Relaxed structures: NiAs on Ga2AsSb(110)

The contact is strained to fit the semiconductor's face, in one or more orientations, and the learned potential PET-MAD chose the terminations. DFT then relaxed each cell, with the semiconductor's middle held.

A periodic cell with two interfaces (As51Ga40Ni41Sb22), relaxed in r2SCAN:
154
Lattice="4.1757 5.9053 0 -8.3514 5.9053 0 -4.0731 -1.0823 41.1426" pbc="T T T"
Sb -2.088 1.476 1.044
Ga -4.176 5.803 1.044
Ga 0 5.803 1.044
Sb -6.264 7.381 1.044
Sb -2.088 7.381 1.044
Ga -4.176 11.708 1.044
Ga -2.088 3.055 3.132
As -4.176 4.429 3.132
As 0 4.429 3.132
Ga -6.264 8.96 3.132
Ga -2.088 8.96 3.132
As -4.176 10.334 3.132
Sb -2.088 1.476 5.22
Ga -8.351 5.803 5.22
Ga -4.176 5.803 5.22
Ga 0 5.803 5.22
Sb -6.264 7.381 5.22
Sb -2.088 7.381 5.22
Ga -2.124 3.015 7.343
As -4.184 4.434 7.327
As -0.023 4.385 7.261
Ga -6.245 8.992 7.275
Ga -2.087 8.951 7.326
As -4.153 10.36 7.288
Ga -0.043 5.71 9.333
Ga -8.285 5.901 9.315
Sb -2.139 1.392 9.424
Ga -4.205 5.802 9.428
Sb -2.082 7.331 9.405
Sb -6.216 7.482 9.385
As -4.049 10.432 11.345
As -0.144 4.294 11.371
Ga -2.033 8.95 11.444
Ga -6.192 9.162 11.418
Ga -2.297 2.948 11.519
As -4.204 4.51 11.561
Sb -5.586 7.487 13.335
As -3.163 1.703 13.527
Ga -7.381 5.41 13.504
Ga -0.407 5.51 13.477
Sb -2.16 8.003 13.998
Sb -0.134 2.062 14.234
Ga -4.135 4.931 14.222
Ga 2.113 4.942 14.79
Ni -2.054 5.773 15.268
Ni -4.224 2.78 15.352
Ni -6.329 4.241 15.403
Ni -4.172 7.166 15.417
Ni -0.067 4.281 15.583
Ni -6.332 8.563 15.608
Ni -2.142 1.342 15.672
Ni -8.364 5.744 15.655
As -2.198 3.63 16.416
As -4.238 9.403 16.443
As -6.197 6.364 16.492
As -0.062 6.489 16.508
As -5.235 3.489 17.445
As -3.151 6.447 17.43
As -1.104 0.567 17.611
As 1.008 3.498 17.566
Ni -3.16 4.277 18.526
Ni -1.091 7.205 18.548
Ni -3.182 8.669 18.497
Ni -1.092 2.794 18.567
Ni -5.248 5.694 18.584
Ni 0.987 5.714 18.593
Ni -7.336 7.176 18.555
Ni -5.258 10.148 18.631
As -3.187 2.052 19.554
As -7.321 4.957 19.554
As -1.097 5.001 19.571
As -5.236 7.908 19.552
As -4.201 4.972 20.628
As -8.386 7.933 20.625
As -2.143 7.943 20.609
As -6.327 10.9 20.655
Ni -2.126 1.291 21.645
Ni -4.225 2.764 21.632
Ni -6.305 4.243 21.646
Ni -8.383 5.721 21.613
Ni -2.124 5.737 21.645
Ni -4.224 7.184 21.65
Ni -6.302 8.67 21.615
Ni -0.05 4.235 21.655
As -2.148 3.518 22.628
As -0.05 6.471 22.64
As -4.216 9.409 22.644
As -6.308 6.459 22.669
As -5.282 3.514 23.724
As -9.4 6.443 23.703
As -3.196 6.468 23.739
As -7.302 9.384 23.708
Ni -1.06 2.777 24.637
Ni -3.185 4.223 24.708
Ni 1.017 5.697 24.672
Ni -1.088 7.208 24.72
Ni -3.177 8.68 24.726
Ni -5.246 10.135 24.702
Ni -5.278 5.706 24.76
Ni -7.346 7.203 24.759
As -3.106 1.991 25.664
As -1.077 4.978 25.676
As -7.384 5.007 25.826
As -5.261 7.94 25.833
As -6.363 2.133 26.832
As -10.335 4.89 26.802
As -4.248 4.984 26.845
As -8.371 7.952 26.834
Ni -2.093 1.225 27.64
Ni -4.23 2.747 27.56
Ni -0.001 4.277 27.638
Ni -2.183 5.723 27.595
Ni -6.284 4.297 27.834
Ni -8.314 5.763 27.922
Ni -4.174 7.291 27.903
Ni -6.311 8.663 27.929
Ga -2.091 3.448 28.575
Sb -4.252 0.612 28.954
Ga -8.361 3.543 29.019
Sb -6.218 6.466 29.342
Ni -4.114 4.577 29.361
Ga -7.279 9.952 29.766
Sb -2.882 6.57 29.94
Sb -9.713 6.188 29.978
As -4.099 3.479 31.498
As -8.329 3.384 31.715
Ga -1.992 2.137 31.763
Ga -6.131 7.727 31.807
Ga -6.177 2.194 31.941
As -8.152 9.21 31.927
Ga -4.045 4.647 33.757
Ga -8.312 4.723 33.829
Sb -1.978 6.283 33.835
Sb -10.335 6.384 33.817
Ga 0.157 4.773 33.896
Sb -6.145 6.191 33.881
Ga -6.161 1.973 35.923
Ga -1.985 1.973 35.923
As -8.249 3.347 35.923
As -4.073 3.347 35.923
Ga -6.161 7.878 35.923
As -8.249 9.252 35.923
Ga -8.249 4.72 38.011
Ga -4.073 4.72 38.011
Ga 0.103 4.72 38.011
Sb -10.337 6.299 38.011
Sb -6.161 6.299 38.011
Sb -1.985 6.299 38.011
Ga -6.161 1.973 40.099
Ga -1.985 1.973 40.099
As -8.249 3.347 40.099
As -4.073 3.347 40.099
Ga -6.161 7.878 40.099
As -8.249 9.252 40.099
